Relaxed surfaces of BaSe2 (P63/mmc)

Miller indices refer to the conventional cell with roughly a = 5.2 Å, c = 9.5 Å. A slab's termination, or an adsorbate's site, needn't be the most stable one. Unless it was free, the lattice is the bulk crystal's, which may come from another functional.

A (0001) slab (4 Ba and 8 Se atoms), relaxed in r2SCAN+rVV10 with the first 6 atoms held:
12
Lattice="5.1385 0 0 -2.5693 4.4501 0 0 0 33.0081" pbc="T T F"
Se 2.569 1.483 12.84
Ba 0 2.967 14.034
Se 2.569 1.483 15.227
Se 0 2.967 17.781
Ba 2.569 1.483 18.974
Se 0 2.967 20.168
Se 0 2.967 7.8
Ba 2.569 1.483 9.051
Se 0 2.967 10.211
Se 2.569 1.483 22.798
Ba 0 2.967 23.957
Se 2.569 1.483 25.209

A (0001) slab (6 Ba and 12 Se atoms), relaxed in r2SCAN+rVV10 with the first 6 atoms held:
18
Lattice="5.1385 0 0 -2.5693 4.4501 0 0 0 42.8891" pbc="T T F"
Se 0 2.967 17.781
Ba 2.569 1.483 18.974
Se 0 2.967 20.168
Se 2.569 1.483 22.721
Ba 0 2.967 23.915
Se 2.569 1.483 25.108
Se 0 2.967 7.695
Ba 2.569 1.483 8.943
Se 0 2.967 10.108
Se 2.569 1.483 12.744
Ba 0 2.967 13.945
Se 2.569 1.483 15.158
Se 0 2.967 27.731
Ba 2.569 1.483 28.944
Se 0 2.967 30.145
Se 2.569 1.483 32.781
Ba 0 2.967 33.946
Se 2.569 1.483 35.194
